Relaxed structures: amorphous Ge8Te60S32

A learned potential made each cell by melting and quenching, and DFT then relaxed it at 0 K.

A cell of the glass, with its volume free (8 Ge, 32 S and 60 Te atoms), relaxed in r2SCAN+rVV10:
100
Lattice="14.8296 0 0 0 14.8296 0 0 0 14.8296" pbc="T T T"
S 10.762 9.101 0.398
Te 11.786 6.796 0.54
Te 5.695 1.274 0.563
Te 14.788 11.102 0.571
Te 3.844 8.158 1.388
Te 10.784 12.712 1.372
Te 12.956 3.788 1.463
Te 1.199 4.518 1.512
Te 7.181 11.127 1.625
Te 13.505 13.394 1.616
S 2.815 13.967 1.561
S 9.103 1.264 1.75
Te 6.623 4.152 1.806
Te 4.426 10.911 1.87
Te 1.787 1.169 2.038
Te 7.595 6.767 2.213
Te 14.322 7.484 2.719
Te 13.937 10.145 3.067
S 3.676 2.135 3.195
S 5.577 7.668 3.165
Te 9.507 14.253 3.29
Te 12.483 1.324 3.793
Te 2.794 4.816 3.843
Te 10.607 4.895 4.018
Te 6.384 14.243 4.045
Te 1.958 7.59 4.147
Te 9.429 8.792 4.132
Te 6.527 3.684 4.54
Te 6.157 11.576 4.734
Te 14.697 2.639 4.827
Te 9.119 2.742 4.851
Te 1.547 14.155 5.095
Te 10.583 11.028 5.242
S 12.46 14.115 5.171
Te 4.07 0.517 5.504
Te 10.182 6.753 6.015
Te 6.511 8.463 6.206
Te 13.732 4.716 6.327
S 10.94 14.269 6.546
Te 0.645 8.145 6.572
Te 2.493 10.17 6.799
Te 8.445 11.708 6.91
S 4.202 13.626 7.343
Te 11.001 1.776 7.512
Te 0.176 14.776 7.499
Te 3.298 5.198 7.604
S 14.116 12.549 7.705
S 8.081 9.493 7.763
S 7.717 0.212 7.939
S 7.066 3.816 7.971
Te 4.388 8.539 8.002
Te 2.212 2.698 8.087
S 10.802 4.531 8.141
Te 14.516 3.606 8.785
Ge 5.769 14.266 8.758
Ge 8.88 4.469 9.145
Ge 7.253 1.989 9.243
S 11.896 7.532 9.21
S 14.815 9.554 9.48
S 11.457 11.039 9.521
Ge 0.171 11.797 9.611
Te 12.684 1.182 9.697
S 6.061 12.236 9.68
S 8.312 6.511 9.86
S 2.344 12.147 9.869
Te 4.623 5.343 10.032
S 5.354 1.19 10.105
Ge 12.724 9.333 10.219
S 8.748 2.799 10.681
Ge 10.291 7.072 10.735
S 10.924 14.455 10.716
Te 2.437 14.378 10.818
Te 0.407 6.393 11.136
Ge 11.923 12.54 11.101
Te 7.947 12.695 11.096
Te 3.031 7.302 11.274
S 14.115 12.669 11.47
Te 5.695 8.996 11.622
S 9.495 8.867 11.776
Te 0.691 2.18 11.928
S 11.14 5.324 11.867
S 13.062 9.053 12.408
S 1.93 9.782 12.909
Te 4.085 10.974 12.887
S 10.885 11.952 13.019
Te 14.682 4.644 13.128
Ge 11.078 9.698 13.125
S 6.824 12.545 13.237
Te 6.023 5.11 13.278
S 7.356 1.588 13.641
Te 2.437 13.815 13.638
Te 3.484 1.906 13.739
Te 9.916 5.349 13.935
Te 6.711 7.676 13.856
Te 14.316 0.524 14.022
S 7.653 10.83 14.091
Te 12.045 2.21 14.234
Te 3.274 4.908 14.175
Te 9.042 0.013 14.467
S 1.58 8.855 14.707

A cell of the glass, with its volume free (8 Ge, 32 S and 60 Te atoms), relaxed in r2SCAN+rVV10:
100
Lattice="14.7448 0 0 0 14.7448 0 0 0 14.7448" pbc="T T T"
S 11.312 2.295 0.546
Te 1.822 8.225 0.65
Te 9.878 8.549 0.591
Te 13.342 10.897 0.795
S 2.101 5.819 1.099
Te 4.576 9.65 1.213
Te 6.527 11.76 1.404
Te 6.406 0.957 1.475
Te 3.528 2.446 1.484
S 8.769 0.098 1.722
Te 1.22 0.494 1.873
S 2.84 11.277 1.882
Te 4.347 13.315 2.074
Te 12.698 3.29 2.271
Te 12.982 13.266 2.283
S 9.333 5.703 2.437
Te 7.044 6.214 3.024
Ge 1.845 6.18 3.298
S 1.068 8.212 3.33
Te 9.404 3.45 3.527
Te 11.294 8.977 3.497
Te 10.668 12.218 3.5
Te 6.759 2.847 3.625
Te 7.171 8.874 3.767
S 4.016 5.822 3.851
S 12.424 6.864 4.132
Te 13.013 1.255 4.173
S 0.569 4.53 4.168
Te 7.491 14.459 4.841
S 3.551 2.465 4.897
Te 1.334 11.735 5.151
Te 3.017 0.103 5.26
Te 5.07 11.493 5.441
Te 10.471 1.066 5.629
Te 12.883 9.907 5.728
Te 7.791 11.841 5.671
Ge 1.882 3.699 5.809
S 11.532 11.949 5.76
S 8.281 8.439 5.874
Ge 4.301 6.096 6.047
Ge 11.752 6.572 6.224
S 6.292 5.222 6.566
S 9.964 5.344 6.655
S 4.675 8.153 6.797
S 1.703 9.917 6.796
Te 0.295 13.663 6.823
S 2.476 5.454 7.086
S 13.589 5.59 7.083
Ge 6.755 7.376 7.134
Te 7.665 1.157 7.213
S 0.686 2.366 7.175
S 11.602 8.55 7.349
Te 4.624 13.097 7.692
Te 11.312 2.617 8.01
S 4.191 2.668 8.36
Te 13.628 11.864 8.466
Te 9.278 13.746 8.633
Ge 2.06 2.344 8.984
Te 1.351 10.72 9.046
Te 9.931 6.326 9.078
Te 5.167 10.66 9.051
Te 12.715 5.025 9.249
S 7.463 7.522 9.205
Te 13.112 1.098 9.496
Te 9.168 10.133 9.607
S 5.017 3.8 9.978
S 1.891 0.467 10.145
S 1.379 4.138 10.119
S 10.585 12.01 10.089
Te 14.273 7.342 10.326
Te 8.622 2.172 10.442
Te 4.42 0.13 10.46
S 3.171 7.149 10.716
Te 7.666 14.273 10.835
Ge 3.311 4.912 10.935
Te 6.923 10.979 11.15
Te 10.15 8.048 11.607
Te 12.821 9.474 11.642
Te 11.807 0.342 11.809
S 14.715 11.437 11.85
Te 6.804 5.486 11.91
S 11.6 4.158 12.147
Te 3.72 11.4 12.361
S 4.317 13.85 12.602
Te 0.016 5.943 12.722
Te 7.638 3.026 12.855
Te 3.668 8.239 12.858
S 3.207 4.626 13.147
Ge 12.419 2.402 13.325
Te 11.973 11.816 13.309
Te 3.815 2.32 13.55
S 14.637 2.605 13.5
Te 10.674 5.842 13.724
Te 1.327 11.453 13.901
Te 0.602 0.313 13.989
Te 9.133 14.494 14.103
Te 9.352 11.67 14.313
Te 7.245 8.482 14.389
Te 13.116 6.953 14.6
Te 6.407 5.89 14.736

A cell of the glass, with its volume free (8 Ge, 32 S and 60 Te atoms), relaxed in r2SCAN+rVV10:
100
Lattice="14.841 0 0 0 14.841 0 0 0 14.841" pbc="T T T"
Te 11.923 5.537 0.606
Te 11.434 11.819 0.576
S 9.335 8.419 0.816
Te 1.041 3.514 0.987
Te 7.294 3.998 0.959
Te 8.832 10.661 1.102
Te 0.758 11.492 1.441
Te 8.994 14.611 1.607
S 0.243 7.629 1.715
Te 12.837 8.101 1.686
Te 11.284 1.506 2.003
S 3.857 6.01 1.962
S 4.347 11.139 1.969
Te 4.836 3.694 2.28
Te 13.408 4.02 2.295
Te 5.307 0.424 2.547
Te 13.268 14.642 2.729
S 13.737 11.029 3.004
Te 2.539 0.461 3.122
S 1.942 2.904 3.189
Te 9.476 6.497 3.176
Te 5.764 9.628 3.214
Te 2.664 12.044 3.503
Te 4.187 7.5 3.85
Te 8.506 2.799 4.374
Te 0.785 6.663 4.383
S 11.209 9.757 4.494
S 10.135 4.58 4.59
S 14.748 10.198 4.614
Te 9.512 13.448 4.567
S 8.118 7.784 4.775
S 13.29 6.774 4.932
S 6.1 0.326 4.961
Te 6.859 12.925 5.246
Ge 13.075 8.961 5.447
Te 13.028 14.245 5.548
Te 6.384 3.964 5.664
Ge 9.778 8.775 5.903
Te 0.734 13.427 6.04
S 2.439 9.295 6.237
S 3.939 12.637 6.202
Te 2.121 1.114 6.499
Te 9.672 0.668 6.562
S 1.435 5.816 6.632
Te 13.897 2.887 6.673
S 10.654 7.008 6.976
S 9.296 10.485 7.233
Ge 3.827 10.746 7.231
S 5.902 9.953 7.329
Ge 2.558 7.478 7.544
S 3.688 3.177 7.624
S 13.29 9.492 7.617
S 4.602 6.578 7.708
Te 11.813 3.909 8.132
Te 7.502 4.437 8.129
Ge 11.947 7.954 8.513
Te 10.881 13.761 8.495
S 6.194 0.952 8.569
Te 0.352 1.443 8.648
Ge 5.731 8.209 8.699
S 7.825 7.473 8.837
Te 6.647 13.401 9.092
Ge 8.857 9.46 9.177
S 3.178 11.267 9.32
Te 8.242 1.991 9.373
Te 2.429 3.838 9.438
S 1.605 7.844 9.543
Te 14.379 12.842 9.465
Te 13.252 5.904 9.559
S 10.782 8.862 10.208
S 7.631 10.829 10.312
Te 11.771 1.393 10.432
Ge 2.977 9.351 10.437
Te 8.923 13.989 10.518
Te 1.915 13.82 10.608
S 5.013 8.498 10.806
Te 4.687 4.099 11.204
Te 12.686 12.041 11.452
Te 10.892 5.614 11.609
Te 5.332 14.305 11.966
Te 0.908 1.002 12.183
Te 7.319 6.398 12.271
S 2.074 10.12 12.332
Te 12.182 3.388 12.538
Te 14.487 7.223 12.477
Te 0.394 4.566 12.597
Te 11.844 14.407 12.689
Te 8.079 10.88 13.031
Te 5.493 11.747 13.057
Te 3.254 4.908 13.422
S 9.133 5.385 13.475
Te 6.649 2.364 13.624
Te 8.934 0.768 13.776
Te 2.242 8.198 13.807
Te 12.59 9.683 14.146
S 4.656 8.787 14.221
Te 0.305 14.094 14.283
Te 4.15 0.552 14.393
S 2.616 13.382 14.508
Te 5.836 6.722 14.614

A cell of the glass, with its volume free (8 Ge, 32 S and 60 Te atoms), relaxed in r2SCAN+rVV10:
100
Lattice="14.9041 0 0 0 14.9041 0 0 0 14.9041" pbc="T T T"
S 14.545 11.874 0.143
Te 7.154 7.717 0.181
Ge 14.152 9.665 0.163
S 13.349 5.924 0.414
Te 2.828 2.83 0.667
Te 3.493 11.545 0.78
Te 10.765 3.503 0.862
Te 7.13 10.36 1.088
Te 5.302 0.586 1.183
S 0.279 5.457 1.242
Te 11.538 14.135 1.39
Te 14.424 1.325 1.667
S 10.315 7.3 1.682
S 4.299 6.727 1.847
Te 1.108 12.107 2.044
Ge 12.508 7.196 2.096
Te 8.597 2.54 2.165
S 13.587 9.17 2.242
Te 7.037 13.46 2.373
S 1.754 1.215 2.471
Te 9.499 10.754 3.107
Ge 14.462 4.659 3.206
Te 4.545 8.763 3.245
S 13.246 2.768 3.25
Te 4.881 4.867 3.262
Te 7.642 4.736 3.599
S 10.524 14.231 3.624
Te 9.224 8.106 3.718
Te 4.78 12.621 3.69
S 13.004 6.17 4.027
S 13.995 13.773 4.3
S 1.446 4.497 4.398
Ge 11.959 13.078 4.927
Te 11.574 10.561 5.115
Te 5.723 2.168 5.201
S 0.973 8.918 5.265
Te 3.235 8.041 5.509
Te 1.068 2.356 5.6
S 2.104 12.484 5.677
S 7.198 9.709 5.885
Ge 0.087 13.272 6.233
Te 8.017 13.602 6.172
Te 3.749 0.749 6.419
Te 10.049 2.315 6.391
Te 5.384 13.123 6.479
Ge 1.33 10.567 6.719
Te 6.416 7.29 6.796
S 11.64 13.704 7.039
S 6.797 3.174 7.127
Te 14.094 3.903 7.135
Te 12.635 1.056 7.239
Te 11.152 4.592 7.316
S 14.241 11.472 7.31
Te 8.741 10.714 7.384
S 0.186 0.164 7.545
Te 5.09 4.716 7.916
S 13.15 7.53 8.107
S 2.656 10.016 8.324
Te 9.536 8.091 8.429
S 1.533 6.369 8.522
Te 9.098 0.721 8.673
Te 2.621 12.575 9.448
Te 6.381 8.105 9.457
Ge 14.729 7.321 9.6
Te 11.79 9.214 9.551
Te 5.889 0.656 9.737
Te 6.911 11.169 9.776
Te 8.659 4.741 9.893
S 1.709 3.164 10.03
Te 14.241 3.24 10.016
S 2.285 0.057 10.304
S 4.009 8.161 10.287
Te 2.657 5.432 10.444
S 0.387 9.278 10.587
Te 9.881 2.42 10.73
Te 5.972 4.499 10.655
Te 7.59 13.729 10.874
Te 13.326 14.639 10.914
Te 10.413 11.547 11.073
S 3.965 0.695 11.263
S 14.155 6.294 11.556
Te 13.006 12.141 11.906
Te 2.687 11.601 12.016
Ge 14.537 8.305 12.44
Te 4.95 8.053 12.557
Te 5.362 10.816 12.597
Te 8.558 7.745 12.683
Te 14.227 3.075 13.11
Te 12.374 1.032 13.21
Te 10.878 6.425 13.255
S 12.698 9.23 13.386
Te 1.569 1.425 13.56
S 9.951 4.193 13.561
S 3.919 4.476 13.607
Te 6.503 1.446 13.66
Te 9.073 11.058 13.675
Te 6.252 4.183 13.88
Te 3.916 13.782 14.061
S 0.987 8.514 14.209
Te 9.406 13.719 14.558

A cell of the glass, with its volume free (8 Ge, 32 S and 60 Te atoms), relaxed in r2SCAN+rVV10:
100
Lattice="14.8936 0 0 0 14.8936 0 0 0 14.8936" pbc="T T T"
Te 10.477 11.803 0.144
Te 1.969 3.947 0.187
Te 3.519 10.748 0.257
S 11.527 7.074 0.418
Te 3.257 0.773 0.499
Te 10.43 1.551 0.549
Te 5.535 12.636 0.608
Te 6.379 3.795 0.939
S 9.142 9.864 0.86
Te 12.755 9.118 1.05
S 0.471 2.556 1.521
Te 3.125 6.725 1.649
Te 8.957 13.506 1.59
S 12.444 0.87 1.729
Te 0.348 7.579 1.97
S 4.389 14.16 2.077
Te 13.91 12.045 2.337
Te 7.054 1.682 2.583
S 9.377 4.922 2.745
S 12.963 4.489 3.001
S 0.892 10.939 3.296
Ge 12.53 2.329 3.422
Te 3.915 8.827 3.411
Ge 1.244 2.435 3.649
Te 4.06 4.641 3.693
Ge 8.842 3.07 3.873
Te 6.344 7.6 3.928
S 2.891 1.106 4.049
Ge 11.178 5.381 3.99
Te 11.814 11.114 3.952
S 11.354 7.596 4.185
Te 10.092 13.19 4.291
S 1.769 4.515 4.407
Te 7.763 9.867 4.417
S 14.271 1.565 4.642
S 10.69 2.05 4.72
Te 2.145 12.512 4.782
Te 6.093 13.362 4.981
S 7.801 0.059 5.33
Te 5.515 2.613 5.305
S 7.673 3.774 5.671
S 11.034 4.909 6.2
Ge 11.331 7.111 6.402
Te 2.34 10.398 6.606
Te 4.076 14.402 6.609
Te 6.172 10.463 6.747
Te 12.156 14.338 6.66
S 2.2 6.29 7.087
S 13.242 7.897 7.218
S 2.075 2.508 7.335
S 9.563 7.876 7.544
S 12.997 12.252 7.473
Te 4.971 4.077 7.721
Te 10.491 10.143 7.719
Te 0.201 1.002 7.767
Te 9.924 0.298 8.118
Te 5.859 7.864 8.139
S 14.113 4.421 8.154
Ge 1.434 4.466 8.219
Te 8.206 11.513 8.484
Te 3.172 7.692 8.812
Te 4.808 12.957 8.877
Te 8.56 4.587 9.046
Ge 13.6 6.463 8.967
Te 2.195 11.76 8.987
S 5.253 2.191 9.109
Te 7.725 2.128 9.828
Te 13.409 12.718 9.967
Te 1.446 0.085 10.066
S 11.703 6.106 10.052
S 14.516 10.726 10.164
Te 11.243 1.391 10.274
S 0.213 7.295 10.294
Te 10.653 11.928 10.55
Te 2.235 4.735 10.8
S 8.191 5.852 11.045
Te 4.977 10.404 11.248
Te 4.919 3.969 11.458
Te 1.058 2.237 11.736
Te 12.442 7.911 11.71
Te 7.422 13.659 11.71
Te 4.941 14.77 11.851
Te 10.882 14.248 12.328
S 10.233 8.833 12.365
Te 4.765 7.524 12.558
Te 2.632 11.279 12.591
Te 9.696 4.774 12.678
Te 7.051 11.072 12.899
Te 13.173 3.01 13.132
Te 13.406 13.652 13.102
Te 7.785 2.973 13.515
S 4.426 5.222 13.497
Te 14.701 5.226 13.644
Te 14.081 9.888 13.604
S 5.062 1.222 13.917
Ge 9.749 8.126 14.43
Te 1.451 8.19 14.372
S 7.929 6.854 14.731
S 11.413 3.684 14.766
Te 6.076 8.462 14.796

A cell of the glass, with its volume free (8 Ge, 32 S and 60 Te atoms), relaxed in r2SCAN+rVV10:
100
Lattice="14.762 0 0 0 14.762 0 0 0 14.762" pbc="T T T"
Te 14.149 8.745 0.127
S 0.577 3.955 0.547
Te 5.554 11.906 0.473
Te 4.584 4.854 0.845
Te 8.593 3.108 0.869
Te 9.42 13.384 0.872
Te 7.105 0.748 1.044
Te 2.665 8.953 1.023
Te 2.482 2.992 1.428
Te 14.147 1.479 2.022
Te 14.013 6.822 2.233
Te 13.198 10.833 2.361
Te 9.101 10.085 2.583
S 12.976 14.28 2.63
S 5.747 8.173 2.794
Te 11.701 3.614 2.923
Te 9.701 5.944 2.925
Te 2.109 7.081 2.927
Te 11.556 8.481 2.917
Te 6.002 3.979 3.008
S 2.616 14.528 2.983
Te 5.972 11.314 3.083
S 2.263 3.461 3.839
Te 7.797 8.046 3.983
S 6.175 13.609 3.954
Te 11.123 0.665 4.248
Te 9.858 12.853 4.241
Te 2.763 9.989 4.452
Ge 2.167 1.338 4.553
Ge 4.053 13.817 4.569
Te 13.257 4.809 4.788
Te 0.016 10.245 4.838
Te 8.383 1.198 4.939
Te 5.234 5.956 4.9
S 8.158 3.604 5.206
Te 14.657 13.449 5.341
S 0.119 1.146 5.412
S 3.533 11.988 5.783
S 3.905 0.837 5.898
Te 11.405 11.679 6.316
Te 10.421 5.381 6.534
Te 13.162 7.946 6.513
S 5.063 4.446 6.846
Te 1.804 7.247 7.119
Te 7.094 10.926 7.076
Ge 7.255 4.228 7.21
S 0.638 3.51 7.526
S 8.241 6.199 7.485
Te 9.57 10.018 7.707
Te 1.432 13.112 7.669
S 12.087 1.674 7.797
S 10.452 0.446 7.878
S 11.848 6.519 8.083
Te 7.145 13.567 8.081
Te 4.369 7.675 8.243
Te 13.329 10.018 8.314
S 2.008 2.269 8.353
S 7.809 2.668 8.693
Te 2.898 10.082 8.743
Te 0.606 5.545 8.925
S 14.429 14.065 9.076
Te 11.205 13.307 9.185
Ge 0.723 1.109 9.824
S 4.806 1.619 9.984
Ge 12.192 2.002 10.035
Te 4.303 11.96 10.143
Te 3.537 5.295 10.336
Ge 6.473 3.002 10.474
Te 8.228 13.295 10.575
S 14.185 2.71 10.745
S 10.68 3.539 10.668
Te 14.448 8.44 10.706
S 11.707 0.08 11.069
S 5.91 5.067 11.067
S 1.996 0.183 11.396
Te 11.997 5.409 11.402
Te 9.059 6.911 11.637
Ge 3.456 1.835 11.738
Te 6.989 8.853 11.829
Te 11.259 8.924 11.901
S 7.796 2.167 12.077
S 2.504 3.806 12.062
Te 13.694 10.72 12.063
S 6.394 13.439 12.28
Te 3.044 10.985 12.498
Te 0.488 6.793 13.034
Ge 6.519 0.715 13.204
Te 9.42 10.515 13.265
Te 3.226 7.493 13.469
S 9.809 14.685 13.64
S 4.421 1.359 13.677
Te 14.691 0.873 14.104
Te 12.255 5.075 14.157
S 14.744 13.252 14.25
Te 10.892 2.002 14.323
S 6.894 6.211 14.597
Te 9.452 6.205 14.583
Te 6.318 8.525 14.601
Te 2.449 12.693 14.556
Te 11.573 11.744 14.659
